Relaxed point defects in WNb11B12 (Imm2)

Each is one defect in a periodic cell, named by the atoms that it adds and removes. Nearby atoms may have rearranged, and its site needn't be the most stable one. Unless it was free, the lattice is the bulk crystal's, which may come from another functional.

One interstitial O atom (B24Nb22OW2), relaxed in r2SCAN with the lattice free:
49
Lattice="0 6.4291 0.0003 -4.8438 1.6069 -8.8787 -19.3752 3.2139 -17.7574" pbc="T T T"
B -22.583 8.037 -24.9
B -22.524 4.82 -24.786
B -22.581 6.428 -23.869
B -22.581 9.634 -23.866
Nb -20.963 4.814 -23.1
Nb -20.965 8.032 -23.11
W -19.372 6.435 -21.316
W -19.372 9.636 -21.282
B -17.776 4.838 -20.561
B -17.777 8.019 -20.562
B -19.372 4.887 -19.658
B -19.372 7.966 -19.653
Nb -17.671 9.64 -18.773
Nb -17.784 6.426 -18.715
O -19.372 9.645 -17.798
Nb -16.147 4.817 -16.832
Nb -16.148 8.039 -16.832
B -14.528 3.214 -16.047
B -14.528 6.428 -16.047
B -14.528 4.816 -15.038
B -14.528 8.035 -15.043
Nb -12.938 3.207 -14.222
Nb -12.936 6.425 -14.232
Nb -11.309 4.82 -12.399
Nb -11.31 8.035 -12.391
B -9.685 3.217 -11.611
B -9.685 6.423 -11.617
B -11.278 3.222 -10.601
B -8.091 3.222 -10.601
B -11.281 6.412 -10.601
B -8.089 6.412 -10.601
Nb -6.542 8.033 -9.894
Nb -9.685 4.82 -9.806
Nb -6.43 4.819 -9.836
Nb -9.685 8.032 -9.815
Nb -8.066 3.21 -7.954
Nb -8.065 6.432 -7.954
Nb -4.841 3.283 -7.888
Nb -4.841 6.366 -7.879
B -6.474 4.823 -7.143
B -6.533 1.606 -7.029
B -6.476 3.214 -6.111
B -6.476 6.42 -6.109
Nb -4.841 1.607 -5.355
Nb -4.841 4.813 -5.346
Nb -3.217 3.213 -3.52
Nb -3.216 6.428 -3.512
B -1.593 1.625 -2.804
B -1.592 4.805 -2.804
